Relaxed structures from a DFT study of Sn on Ir's site at the 1/2⟨110⟩ edge dislocation in Ir (Fm-3m)

They can include metastable forms and reference structures, such as a clean host or a free molecule. Learned potentials proposed many of the starting structures, and made any amorphous part.

The defect in the dipole's cell (Ir743Sn), relaxed in PBEsol with the first 506 atoms held:
744
Lattice="42.242 0 0 0.0701 26.5451 2.3458 0 0 9.383" pbc="T T T"
Ir 2.668 1.22 0.73
Ir 16.853 1.278 0.72
Ir 5.489 1.352 0.706
Ir 8.315 1.439 0.677
Ir 11.181 1.449 0.669
Ir 14.026 1.4 0.69
Ir 28.224 7.383 0.734
Ir 30.926 7.353 0.733
Ir 33.63 7.372 0.733
Ir 36.332 7.435 0.734
Ir 25.526 7.457 0.736
Ir 39.026 7.532 0.736
Ir 22.84 7.565 0.741
Ir 41.702 7.654 0.747
Ir 39.303 0.955 0.769
Ir 42.103 1.085 0.75
Ir 20.177 7.7 0.76
Ir 2.107 7.796 0.775
Ir 17.555 7.863 0.803
Ir 4.707 7.96 0.83
Ir 7.276 8.044 0.896
Ir 9.841 8.022 0.949
Ir 12.414 8.031 0.931
Ir 14.977 8.009 0.867
Ir 6.8 3.602 1.431
Ir 9.733 3.622 1.377
Ir 12.665 3.618 1.392
Ir 37.836 3.08 1.538
Ir 21.181 3.238 1.515
Ir 40.616 3.198 1.523
Ir 1.162 3.329 1.503
Ir 18.383 3.382 1.49
Ir 3.962 3.468 1.474
Ir 15.565 3.534 1.456
Ir 26.924 9.634 1.507
Ir 29.598 9.582 1.502
Ir 32.273 9.576 1.502
Ir 34.949 9.616 1.505
Ir 24.257 9.728 1.515
Ir 37.622 9.698 1.511
Ir 40.283 9.813 1.522
Ir 0.686 9.95 1.541
Ir 21.604 9.854 1.529
Ir 40.096 16.521 1.542
Ir 35.063 2.984 1.55
Ir 18.97 10.005 1.554
Ir 3.313 10.1 1.57
Ir 5.931 10.223 1.606
Ir 13.737 10.248 1.623
Ir 16.351 10.158 1.589
Ir 8.541 10.271 1.633
Ir 11.137 10.272 1.638
Ir 0.492 16.664 1.564
Ir 3.149 16.787 1.577
Ir 16.514 16.827 1.579
Ir 5.818 16.881 1.584
Ir 8.494 16.936 1.588
Ir 11.169 16.945 1.59
Ir 13.844 16.908 1.586
Ir 8.284 5.759 2.011
Ir 11.192 5.761 1.983
Ir 14.15 5.728 2.069
Ir 17.116 5.632 2.23
Ir 5.264 5.703 2.182
Ir 30.916 5.138 2.314
Ir 25.435 5.249 2.306
Ir 28.178 5.171 2.312
Ir 33.652 5.159 2.313
Ir 36.393 5.227 2.308
Ir 39.138 5.327 2.3
Ir 22.684 5.359 2.296
Ir 41.892 5.447 2.288
Ir 19.923 5.49 2.277
Ir 2.424 5.579 2.26
Ir 36.253 11.873 2.282
Ir 38.904 11.98 2.296
Ir 41.544 12.115 2.315
Ir 20.355 12.164 2.323
Ir 1.937 12.261 2.339
Ir 38.68 18.671 2.3
Ir 41.312 18.822 2.337
Ir 40.864 25.39 2.347
Ir 1.424 25.523 2.329
Ir 4.221 25.648 2.309
Ir 18.241 25.573 2.321
Ir 7.017 25.749 2.291
Ir 15.44 25.696 2.301
Ir 9.823 25.798 2.282
Ir 12.638 25.779 2.285
Ir 17.726 12.317 2.352
Ir 4.569 12.395 2.368
Ir 15.094 12.433 2.383
Ir 7.204 12.476 2.398
Ir 9.835 12.503 2.415
Ir 12.462 12.49 2.409
Ir 1.739 18.95 2.353
Ir 4.428 19.056 2.357
Ir 7.128 19.131 2.358
Ir 15.235 19.091 2.356
Ir 9.832 19.166 2.358
Ir 12.534 19.152 2.358
Ir 38.052 25.254 2.368
Ir 6.901 1.404 3.036
Ir 12.611 1.437 3.022
Ir 9.741 1.451 3.015
Ir 37.904 0.892 3.124
Ir 40.702 1.019 3.105
Ir 1.263 1.153 3.086
Ir 18.266 1.205 3.077
Ir 4.078 1.289 3.065
Ir 15.44 1.345 3.052
Ir 26.874 7.415 3.08
Ir 29.575 7.362 3.079
Ir 32.278 7.357 3.079
Ir 34.981 7.399 3.079
Ir 24.181 7.507 3.083
Ir 37.68 7.48 3.08
Ir 21.505 7.63 3.094
Ir 40.367 7.59 3.086
Ir 0.788 7.722 3.104
Ir 18.86 7.777 3.123
Ir 3.413 7.877 3.145
Ir 37.529 14.145 3.074
Ir 40.161 14.284 3.102
Ir 0.554 14.429 3.126
Ir 19.109 14.479 3.132
Ir 3.196 14.561 3.144
Ir 16.465 14.604 3.149
Ir 0.226 21.094 3.146
Ir 2.979 21.211 3.135
Ir 5.723 21.307 3.128
Ir 13.938 21.339 3.125
Ir 16.682 21.254 3.132
Ir 8.463 21.368 3.123
Ir 11.2 21.38 3.123
Ir 16.264 7.949 3.179
Ir 5.994 8.019 3.209
Ir 13.695 8.034 3.247
Ir 5.849 14.661 3.157
Ir 8.505 14.715 3.168
Ir 11.159 14.723 3.171
Ir 13.813 14.687 3.163
Ir 39.701 20.963 3.17
Ir 8.557 8.041 3.273
Ir 11.129 8.018 3.297
Ir 8.262 3.624 3.741
Ir 11.193 3.619 3.722
Ir 19.783 3.308 3.849
Ir 2.56 3.398 3.836
Ir 5.374 3.54 3.803
Ir 16.979 3.456 3.82
Ir 14.134 3.597 3.773
Ir 28.261 9.602 3.85
Ir 30.936 9.573 3.847
Ir 33.611 9.59 3.849
Ir 36.449 3.028 3.89
Ir 39.225 3.137 3.877
Ir 42.009 3.262 3.859
Ir 25.59 9.676 3.856
Ir 36.286 9.652 3.853
Ir 22.928 9.787 3.867
Ir 38.954 9.752 3.861
Ir 20.285 9.927 3.886
Ir 41.608 9.879 3.876
Ir 2.001 10.024 3.9
Ir 17.659 10.085 3.916
Ir 4.623 10.17 3.934
Ir 38.783 16.446 3.872
Ir 41.413 16.594 3.9
Ir 1.818 16.728 3.917
Ir 4.482 16.838 3.927
Ir 17.845 16.773 3.92
Ir 7.156 16.914 3.933
Ir 9.832 16.946 3.935
Ir 12.507 16.933 3.934
Ir 15.18 16.873 3.929
Ir 40.962 23.214 3.93
Ir 1.507 23.342 3.911
Ir 4.286 23.459 3.897
Ir 7.058 23.548 3.886
Ir 15.374 23.501 3.892
Ir 9.83 23.593 3.882
Ir 12.601 23.575 3.884
Ir 15.043 10.213 3.953
Ir 7.238 10.257 3.968
Ir 9.84 10.274 3.984
Ir 12.435 10.265 3.979
Ir 9.744 5.763 4.33
Ir 6.777 5.737 4.43
Ir 12.648 5.752 4.35
Ir 15.676 5.691 4.517
Ir 24.061 5.301 4.647
Ir 37.765 5.274 4.65
Ir 21.305 5.423 4.634
Ir 40.514 5.385 4.641
Ir 1.031 5.513 4.623
Ir 3.833 5.646 4.58
Ir 18.526 5.561 4.604
Ir 34.925 11.836 4.621
Ir 37.58 11.921 4.634
Ir 5.619 25.703 4.646
Ir 14.04 25.745 4.637
Ir 8.418 25.781 4.63
Ir 11.232 25.798 4.628
Ir 29.547 5.148 4.66
Ir 32.284 5.142 4.66
Ir 26.807 5.205 4.655
Ir 35.022 5.188 4.657
Ir 40.225 12.045 4.651
Ir 0.62 12.187 4.672
Ir 19.04 12.241 4.683
Ir 3.253 12.332 4.699
Ir 5.886 12.443 4.729
Ir 16.41 12.382 4.713
Ir 13.778 12.468 4.744
Ir 39.99 18.75 4.668
Ir 0.401 18.888 4.692
Ir 3.081 19.006 4.701
Ir 16.582 19.046 4.701
Ir 5.777 19.098 4.703
Ir 13.885 19.127 4.703
Ir 8.48 19.154 4.704
Ir 11.183 19.165 4.704
Ir 39.46 25.323 4.703
Ir 42.266 25.457 4.684
Ir 2.823 25.587 4.665
Ir 16.84 25.638 4.656
Ir 8.52 12.495 4.755
Ir 11.148 12.501 4.761
Ir 42.103 1.085 5.442
Ir 2.668 1.22 5.422
Ir 16.853 1.279 5.411
Ir 5.489 1.353 5.398
Ir 8.315 1.439 5.369
Ir 11.181 1.449 5.36
Ir 14.027 1.4 5.381
Ir 28.224 7.383 5.425
Ir 30.926 7.353 5.424
Ir 33.63 7.372 5.425
Ir 36.332 7.435 5.425
Ir 25.526 7.457 5.427
Ir 39.026 7.532 5.428
Ir 22.84 7.565 5.433
Ir 41.702 7.653 5.439
Ir 38.845 14.211 5.434
Ir 39.303 0.955 5.46
Ir 20.177 7.7 5.451
Ir 2.107 7.796 5.467
Ir 17.555 7.863 5.494
Ir 4.706 7.96 5.521
Ir 41.478 14.357 5.46
Ir 1.874 14.498 5.481
Ir 17.789 14.546 5.487
Ir 4.521 14.617 5.497
Ir 7.177 14.694 5.509
Ir 9.832 14.725 5.517
Ir 12.485 14.711 5.514
Ir 15.139 14.652 5.502
Ir 41.089 21.03 5.501
Ir 1.604 21.155 5.486
Ir 4.352 21.263 5.477
Ir 7.094 21.343 5.471
Ir 15.309 21.3 5.474
Ir 9.832 21.38 5.468
Ir 12.568 21.366 5.469
Ir 7.276 8.044 5.588
Ir 9.841 8.022 5.641
Ir 12.414 8.031 5.622
Ir 14.977 8.009 5.559
Ir 15.564 3.534 6.148
Ir 6.8 3.602 6.122
Ir 9.733 3.622 6.068
Ir 12.665 3.618 6.084
Ir 35.063 2.984 6.241
Ir 37.836 3.08 6.229
Ir 21.181 3.238 6.207
Ir 40.616 3.198 6.214
Ir 1.162 3.329 6.194
Ir 18.384 3.381 6.181
Ir 3.962 3.468 6.166
Ir 26.924 9.634 6.198
Ir 29.598 9.582 6.194
Ir 32.273 9.576 6.193
Ir 34.949 9.616 6.197
Ir 24.257 9.728 6.206
Ir 37.622 9.698 6.203
Ir 40.283 9.813 6.213
Ir 0.686 9.95 6.232
Ir 21.604 9.854 6.221
Ir 18.97 10.005 6.245
Ir 40.096 16.521 6.234
Ir 2.897 23.403 6.249
Ir 16.763 23.449 6.244
Ir 5.673 23.508 6.236
Ir 13.988 23.544 6.232
Ir 8.444 23.577 6.229
Ir 11.215 23.592 6.228
Ir 3.313 10.1 6.262
Ir 5.931 10.223 6.298
Ir 13.737 10.248 6.314
Ir 16.351 10.158 6.28
Ir 8.541 10.271 6.324
Ir 11.137 10.272 6.33
Ir 0.492 16.664 6.256
Ir 3.149 16.787 6.269
Ir 16.514 16.827 6.271
Ir 5.818 16.881 6.276
Ir 8.494 16.936 6.28
Ir 11.169 16.945 6.281
Ir 13.844 16.908 6.277
Ir 39.565 23.145 6.288
Ir 0.115 23.28 6.266
Ir 8.284 5.759 6.702
Ir 11.192 5.761 6.675
Ir 14.15 5.728 6.76
Ir 17.116 5.632 6.922
Ir 5.264 5.703 6.873
Ir 30.916 5.138 7.006
Ir 25.435 5.249 6.998
Ir 28.178 5.17 7.004
Ir 33.652 5.159 7.005
Ir 36.393 5.227 7
Ir 39.138 5.327 6.992
Ir 22.684 5.359 6.987
Ir 41.892 5.447 6.98
Ir 19.923 5.49 6.968
Ir 2.424 5.579 6.952
Ir 36.253 11.873 6.973
Ir 38.904 11.98 6.988
Ir 41.544 12.115 7.006
Ir 20.355 12.164 7.015
Ir 1.936 12.261 7.031
Ir 17.726 12.317 7.043
Ir 38.68 18.671 6.992
Ir 41.312 18.822 7.029
Ir 1.739 18.95 7.044
Ir 4.428 19.056 7.048
Ir 7.128 19.131 7.049
Ir 15.235 19.091 7.048
Ir 9.832 19.166 7.05
Ir 12.534 19.152 7.049
Ir 40.864 25.39 7.039
Ir 1.424 25.523 7.02
Ir 4.221 25.648 7.001
Ir 18.241 25.573 7.013
Ir 7.017 25.749 6.983
Ir 15.441 25.696 6.992
Ir 9.823 25.798 6.973
Ir 12.638 25.779 6.977
Ir 4.569 12.395 7.059
Ir 15.094 12.433 7.075
Ir 7.204 12.476 7.089
Ir 9.835 12.503 7.106
Ir 12.462 12.49 7.101
Ir 38.052 25.254 7.06
Ir 15.44 1.345 7.743
Ir 6.901 1.405 7.728
Ir 12.611 1.437 7.714
Ir 9.741 1.451 7.706
Ir 37.904 0.892 7.816
Ir 40.702 1.019 7.797
Ir 1.264 1.153 7.778
Ir 18.266 1.205 7.769
Ir 4.078 1.289 7.756
Ir 26.874 7.415 7.772
Ir 29.575 7.362 7.77
Ir 32.278 7.357 7.77
Ir 34.981 7.399 7.771
Ir 24.181 7.507 7.775
Ir 37.68 7.48 7.772
Ir 21.505 7.63 7.786
Ir 40.367 7.59 7.777
Ir 0.788 7.722 7.796
Ir 18.86 7.777 7.815
Ir 3.413 7.877 7.837
Ir 37.529 14.145 7.766
Ir 40.161 14.284 7.794
Ir 0.554 14.429 7.817
Ir 19.109 14.479 7.824
Ir 3.196 14.561 7.835
Ir 16.465 14.604 7.841
Ir 5.849 14.661 7.849
Ir 0.226 21.094 7.838
Ir 2.979 21.211 7.827
Ir 5.723 21.307 7.819
Ir 13.938 21.339 7.817
Ir 16.682 21.254 7.824
Ir 8.463 21.368 7.815
Ir 11.2 21.38 7.814
Ir 16.264 7.949 7.87
Ir 5.994 8.019 7.9
Ir 13.695 8.034 7.938
Ir 8.505 14.715 7.86
Ir 11.159 14.723 7.863
Ir 13.813 14.687 7.855
Ir 39.701 20.963 7.862
Ir 8.558 8.041 7.964
Ir 11.129 8.018 7.988
Ir 8.262 3.625 8.433
Ir 11.194 3.619 8.413
Ir 19.783 3.308 8.541
Ir 2.56 3.398 8.527
Ir 5.374 3.54 8.494
Ir 16.979 3.456 8.511
Ir 14.134 3.597 8.465
Ir 28.261 9.602 8.542
Ir 30.935 9.573 8.539
Ir 33.611 9.59 8.54
Ir 25.59 9.676 8.547
Ir 36.286 9.652 8.545
Ir 36.449 3.028 8.582
Ir 39.225 3.137 8.568
Ir 42.009 3.262 8.551
Ir 22.928 9.787 8.558
Ir 38.954 9.752 8.553
Ir 20.285 9.927 8.577
Ir 41.608 9.879 8.567
Ir 2.001 10.024 8.591
Ir 17.659 10.085 8.608
Ir 4.623 10.17 8.625
Ir 15.043 10.213 8.644
Ir 38.783 16.446 8.564
Ir 41.413 16.594 8.592
Ir 1.818 16.728 8.609
Ir 4.482 16.838 8.619
Ir 17.845 16.773 8.612
Ir 7.156 16.914 8.624
Ir 9.832 16.946 8.627
Ir 12.507 16.933 8.625
Ir 15.18 16.873 8.62
Ir 40.962 23.214 8.622
Ir 1.507 23.342 8.603
Ir 4.286 23.459 8.588
Ir 7.058 23.548 8.577
Ir 15.374 23.501 8.583
Ir 9.83 23.593 8.574
Ir 12.601 23.575 8.575
Ir 7.238 10.257 8.659
Ir 9.84 10.274 8.675
Ir 12.435 10.265 8.671
Ir 9.744 5.764 9.022
Ir 12.648 5.752 9.041
Ir 6.776 5.737 9.122
Ir 15.676 5.691 9.209
Ir 26.807 5.205 9.347
Ir 35.022 5.188 9.348
Ir 24.061 5.301 9.339
Ir 37.765 5.274 9.342
Ir 21.305 5.423 9.326
Ir 40.515 5.385 9.332
Ir 1.031 5.513 9.315
Ir 3.833 5.646 9.271
Ir 18.526 5.561 9.295
Ir 34.925 11.836 9.313
Ir 37.58 11.921 9.326
Ir 40.225 12.045 9.342
Ir 16.84 25.638 9.348
Ir 5.619 25.703 9.337
Ir 14.04 25.745 9.329
Ir 8.418 25.781 9.322
Ir 11.232 25.798 9.319
Ir 29.547 5.148 9.351
Ir 32.284 5.142 9.352
Ir 0.62 12.187 9.363
Ir 19.04 12.241 9.374
Ir 3.253 12.332 9.39
Ir 5.886 12.443 9.421
Ir 16.41 12.382 9.404
Ir 8.52 12.495 9.446
Ir 13.777 12.468 9.436
Ir 39.99 18.75 9.36
Ir 0.401 18.888 9.384
Ir 3.081 19.006 9.393
Ir 16.582 19.046 9.392
Ir 5.777 19.098 9.395
Ir 13.885 19.127 9.395
Ir 8.48 19.154 9.395
Ir 11.183 19.165 9.395
Ir 39.46 25.323 9.395
Ir 42.266 25.457 9.375
Ir 2.823 25.587 9.356
Ir 11.148 12.501 9.452
Ir 38.845 14.211 10.126
Ir 41.478 14.357 10.152
Ir 1.874 14.498 10.172
Ir 17.789 14.546 10.179
Ir 4.521 14.617 10.188
Ir 7.177 14.694 10.201
Ir 9.832 14.725 10.209
Ir 12.485 14.711 10.206
Ir 15.139 14.652 10.194
Ir 41.089 21.03 10.192
Ir 1.604 21.155 10.178
Ir 4.352 21.263 10.168
Ir 7.094 21.343 10.162
Ir 15.309 21.3 10.166
Ir 9.832 21.38 10.16
Ir 12.568 21.366 10.161
Ir 2.897 23.403 10.941
Ir 16.763 23.449 10.936
Ir 5.673 23.508 10.928
Ir 13.988 23.544 10.924
Ir 8.444 23.577 10.92
Ir 11.215 23.592 10.92
Ir 39.565 23.145 10.979
Ir 0.115 23.28 10.957
Ir 19.671 1.137 0.74
Ir 28.092 0.729 0.787
Ir 30.893 0.704 0.799
Ir 33.722 0.763 0.803
Ir 36.515 0.843 0.788
Ir 25.293 0.852 0.768
Ir 22.483 0.996 0.754
Ir 26.754 2.991 1.541
Ir 23.973 3.107 1.528
Ir 29.655 16.229 1.468
Ir 32.251 16.234 1.464
Ir 27.048 16.291 1.489
Ir 34.857 16.267 1.482
Ir 24.433 16.412 1.519
Ir 37.472 16.373 1.512
Ir 21.81 16.567 1.55
Ir 29.519 2.926 1.55
Ir 32.287 2.928 1.551
Ir 19.171 16.709 1.568
Ir 28.401 18.499 2.184
Ir 30.958 18.476 2.162
Ir 33.527 18.453 2.198
Ir 28.286 11.82 2.275
Ir 30.942 11.789 2.268
Ir 33.597 11.808 2.273
Ir 25.634 11.898 2.287
Ir 22.989 12.016 2.302
Ir 36.092 18.518 2.251
Ir 25.834 18.55 2.266
Ir 23.235 18.725 2.318
Ir 20.592 18.866 2.34
Ir 23.848 25.295 2.347
Ir 21.037 25.442 2.335
Ir 17.923 18.992 2.352
Ir 29.53 25.02 2.397
Ir 26.701 25.125 2.362
Ir 32.437 25.092 2.42
Ir 35.255 25.152 2.397
Ir 29.634 14.012 3.033
Ir 32.262 14.009 3.031
Ir 34.895 14.049 3.049
Ir 29.49 0.708 3.139
Ir 26.698 0.784 3.124
Ir 35.12 0.799 3.143
Ir 23.893 0.919 3.106
Ir 21.077 1.068 3.095
Ir 27.003 14.076 3.054
Ir 24.368 14.179 3.084
Ir 21.74 14.329 3.11
Ir 24.857 20.85 3.137
Ir 22.123 21.008 3.14
Ir 19.414 21.141 3.135
Ir 32.31 0.729 3.151
Ir 36.879 20.841 3.233
Ir 31.151 20.742 3.448
Ir 33.995 20.769 3.37
Sn 28.062 20.799 3.458
Ir 30.95 16.232 3.805
Ir 33.552 16.241 3.817
Ir 25.739 16.329 3.848
Ir 28.357 16.264 3.818
Ir 36.164 16.311 3.842
Ir 30.903 2.92 3.896
Ir 25.365 3.045 3.88
Ir 28.136 2.95 3.893
Ir 33.676 2.954 3.897
Ir 22.579 3.171 3.867
Ir 23.124 16.492 3.883
Ir 20.494 16.641 3.905
Ir 23.704 23.121 3.928
Ir 20.924 23.268 3.915
Ir 18.145 23.393 3.903
Ir 32.515 22.911 4.046
Ir 26.488 22.964 3.957
Ir 35.367 22.964 3.998
Ir 38.176 23.078 3.956
Ir 29.649 22.893 4.078
Ir 29.686 18.497 4.53
Ir 32.247 18.456 4.519
Ir 29.614 11.8 4.616
Ir 32.268 11.793 4.617
Ir 26.96 11.853 4.626
Ir 24.31 11.954 4.64
Ir 27.102 18.448 4.604
Ir 34.807 18.474 4.567
Ir 37.381 18.589 4.623
Ir 24.546 18.653 4.636
Ir 21.671 12.088 4.658
Ir 21.918 18.796 4.676
Ir 19.26 18.931 4.694
Ir 28.12 25.047 4.728
Ir 25.257 25.221 4.706
Ir 36.659 25.201 4.728
Ir 22.439 25.373 4.688
Ir 19.637 25.51 4.673
Ir 31.021 25.078 4.776
Ir 33.85 25.116 4.757
Ir 22.482 0.996 5.448
Ir 19.671 1.137 5.433
Ir 28.319 14.038 5.385
Ir 30.947 14.011 5.375
Ir 33.577 14.023 5.385
Ir 25.686 14.116 5.416
Ir 36.212 14.09 5.408
Ir 23.055 14.258 5.444
Ir 28.093 0.727 5.483
Ir 30.894 0.706 5.493
Ir 25.295 0.849 5.461
Ir 33.722 0.763 5.496
Ir 36.515 0.843 5.48
Ir 20.425 14.404 5.467
Ir 26.234 20.752 5.547
Ir 23.511 20.942 5.495
Ir 38.306 20.896 5.536
Ir 20.777 21.077 5.481
Ir 18.041 21.2 5.479
Ir 35.432 20.796 5.648
Ir 32.51 20.746 5.782
Ir 29.68 20.751 5.875
Ir 29.518 2.928 6.24
Ir 32.286 2.929 6.242
Ir 26.754 2.993 6.231
Ir 23.974 3.106 6.219
Ir 29.651 16.248 6.159
Ir 32.249 16.232 6.156
Ir 27.051 16.282 6.188
Ir 34.856 16.267 6.174
Ir 24.434 16.413 6.214
Ir 37.472 16.374 6.203
Ir 21.81 16.566 6.241
Ir 19.172 16.709 6.26
Ir 27.967 22.81 6.327
Ir 25.122 23.039 6.289
Ir 36.772 23.012 6.318
Ir 22.315 23.198 6.265
Ir 19.533 23.331 6.254
Ir 31.085 22.906 6.404
Ir 33.939 22.922 6.369
Ir 28.395 18.511 6.887
Ir 30.961 18.485 6.854
Ir 33.527 18.455 6.888
Ir 36.091 18.519 6.942
Ir 28.286 11.82 6.966
Ir 30.941 11.791 6.96
Ir 33.597 11.808 6.965
Ir 25.634 11.898 6.98
Ir 22.989 12.017 6.994
Ir 25.832 18.548 6.956
Ir 23.233 18.72 7.008
Ir 20.593 18.866 7.032
Ir 17.924 18.992 7.044
Ir 26.699 25.119 7.049
Ir 23.845 25.297 7.046
Ir 21.037 25.443 7.025
Ir 29.529 25.022 7.084
Ir 32.441 25.092 7.118
Ir 35.253 25.15 7.088
Ir 29.634 14.018 7.721
Ir 32.261 14.01 7.723
Ir 34.895 14.049 7.741
Ir 27.002 14.075 7.745
Ir 29.493 0.71 7.833
Ir 32.314 0.732 7.844
Ir 26.692 0.788 7.816
Ir 35.118 0.798 7.834
Ir 23.891 0.921 7.798
Ir 21.078 1.066 7.786
Ir 24.369 14.183 7.776
Ir 21.74 14.328 7.801
Ir 24.865 20.855 7.833
Ir 22.136 21.008 7.831
Ir 19.416 21.141 7.826
Ir 36.883 20.839 7.923
Ir 33.969 20.77 8.067
Ir 31.118 20.739 8.165
Ir 28.11 20.777 8.183
Ir 30.95 16.235 8.501
Ir 33.552 16.241 8.507
Ir 25.743 16.341 8.547
Ir 28.357 16.255 8.516
Ir 36.164 16.311 8.534
Ir 30.901 2.92 8.587
Ir 25.366 3.045 8.572
Ir 28.137 2.953 8.585
Ir 33.678 2.957 8.589
Ir 22.579 3.172 8.558
Ir 23.124 16.491 8.574
Ir 20.495 16.642 8.598
Ir 26.519 22.911 8.624
Ir 23.707 23.127 8.626
Ir 38.175 23.078 8.648
Ir 20.926 23.267 8.606
Ir 18.146 23.392 8.594
Ir 32.499 22.915 8.74
Ir 35.365 22.959 8.687
Ir 29.629 22.867 8.769
Ir 29.676 18.509 9.208
Ir 32.247 18.45 9.215
Ir 29.614 11.8 9.307
Ir 32.268 11.795 9.307
Ir 26.959 11.851 9.318
Ir 24.31 11.955 9.331
Ir 21.671 12.089 9.35
Ir 27.12 18.488 9.262
Ir 34.807 18.474 9.259
Ir 24.548 18.649 9.333
Ir 37.38 18.589 9.315
Ir 21.92 18.797 9.369
Ir 19.261 18.932 9.386
Ir 28.12 25.06 9.404
Ir 33.848 25.115 9.447
Ir 25.278 25.206 9.388
Ir 36.657 25.2 9.418
Ir 22.44 25.372 9.379
Ir 19.638 25.51 9.364
Ir 30.993 25.068 9.456
Ir 28.317 14.037 10.077
Ir 30.946 14.013 10.067
Ir 33.577 14.023 10.076
Ir 25.685 14.115 10.108
Ir 36.212 14.091 10.099
Ir 23.055 14.258 10.136
Ir 20.425 14.405 10.158
Ir 26.229 20.761 10.174
Ir 23.517 20.944 10.184
Ir 38.305 20.897 10.228
Ir 20.778 21.077 10.171
Ir 18.04 21.199 10.17
Ir 35.433 20.798 10.333
Ir 32.536 20.748 10.463
Ir 29.67 20.769 10.496
Ir 19.531 23.33 10.945
Ir 27.931 22.846 10.966
Ir 25.132 23.039 10.985
Ir 36.772 23.014 11.01
Ir 22.312 23.196 10.959
Ir 31.094 22.898 11.106
Ir 33.945 22.926 11.062
